Relaxed surfaces of ZnHfF6 (Fm-3m)

Miller indices refer to the conventional cell with roughly a = 8.0 Å. A slab's termination, or an adsorbate's site, needn't be the most stable one. Unless it was free, the lattice is the bulk crystal's, which may come from another functional.

A (100) slab (18 F, 3 Hf and 3 Zn atoms), relaxed in r2SCAN+rVV10:
24
Lattice="5.6626 0 0 0 5.6626 0 0 0 26.9974" pbc="T T F"
F 0 0 7.485
Hf 0 0 9.383
F 1.435 1.435 9.419
F 4.227 1.435 9.419
F 1.435 4.227 9.419
F 4.227 4.227 9.419
Zn 2.831 2.831 9.576
F 0 0 11.442
F 2.831 2.831 11.515
Zn 0 0 13.499
F 1.421 1.421 13.499
F 4.242 1.421 13.499
Hf 2.831 2.831 13.499
F 1.421 4.242 13.499
F 4.242 4.242 13.499
F 2.831 2.831 15.482
F 0 0 15.555
Zn 2.831 2.831 17.422
Hf 0 0 17.614
F 1.435 1.435 17.578
F 4.227 1.435 17.578
F 1.435 4.227 17.578
F 4.227 4.227 17.578
F 0 0 19.512

A (111) slab (36 F, 6 Hf and 6 Zn atoms), relaxed in r2SCAN+rVV10 with the first 18 atoms held:
48
Lattice="5.6626 0 0 0 9.8079 0 0 0 28.8705" pbc="T T F"
Zn 0 3.269 12.124
Zn 2.831 8.173 12.124
F 0 1.629 13.284
F 1.421 4.09 13.284
F 4.242 4.09 13.284
F 2.831 6.533 13.284
F 1.41 8.994 13.284
F 4.252 8.994 13.284
Hf 0 0 14.435
Hf 2.831 4.904 14.435
F 1.41 0.814 15.587
F 4.252 0.814 15.587
F 2.831 3.275 15.587
F 1.421 5.718 15.587
F 4.242 5.718 15.587
F 0 8.179 15.587
Zn 2.831 1.635 16.747
Zn 0 6.539 16.747
F 2.831 2.594 8.216
F 0 7.623 8.439
F 1.463 5.128 9.116
F 4.2 5.128 9.116
F 1.359 0.442 9.194
F 4.304 0.442 9.194
Hf 0 6.106 9.774
Zn 0 9.048 9.778
Hf 2.831 1.675 9.856
F 1.287 7.682 10.741
F 4.376 7.682 10.741
F 1.409 2.646 10.883
F 4.253 2.646 10.883
F 2.831 0.205 11.317
F 0 5.238 11.535
F 0 4.57 17.335
F 2.831 9.603 17.553
F 1.409 7.162 17.988
F 4.253 7.162 17.988
F 1.287 2.126 18.13
F 4.376 2.126 18.13
Hf 2.831 8.133 19.015
Zn 0 0.76 19.093
Hf 0 3.702 19.096
F 1.359 9.366 19.676
F 4.304 9.366 19.676
F 1.463 4.68 19.754
F 4.2 4.68 19.754
F 0 2.185 20.431
F 2.831 7.214 20.655

A (100) slab (30 F, 5 Hf and 5 Zn atoms), relaxed in r2SCAN+rVV10 with the first 10 atoms held:
40
Lattice="5.6626 0 0 0 5.6626 0 0 0 35.0056" pbc="T T F"
F 0 0 15.508
F 2.831 2.831 15.493
Hf 0 0 17.503
F 1.41 1.41 17.503
F 4.252 1.41 17.503
Zn 2.831 2.831 17.503
F 1.41 4.252 17.503
F 4.252 4.252 17.503
F 0 0 19.497
F 2.831 2.831 19.512
F 0 0 7.449
Hf 0 0 9.345
F 1.435 1.435 9.398
F 4.227 1.435 9.398
F 1.435 4.227 9.398
F 4.227 4.227 9.398
Zn 2.831 2.831 9.587
F 0 0 11.406
F 2.831 2.831 11.524
Zn 0 0 13.431
F 1.419 1.419 13.489
F 4.243 1.419 13.489
Hf 2.831 2.831 13.519
F 1.419 4.243 13.489
F 4.243 4.243 13.489
F 1.419 1.419 21.517
F 4.243 1.419 21.517
Hf 2.831 2.831 21.487
F 1.419 4.243 21.517
F 4.243 4.243 21.517
Zn 0 0 21.575
F 2.831 2.831 23.481
F 0 0 23.6
Zn 2.831 2.831 25.419
F 1.435 1.435 25.608
F 4.227 1.435 25.608
F 1.435 4.227 25.608
F 4.227 4.227 25.608
Hf 0 0 25.66
F 0 0 27.557
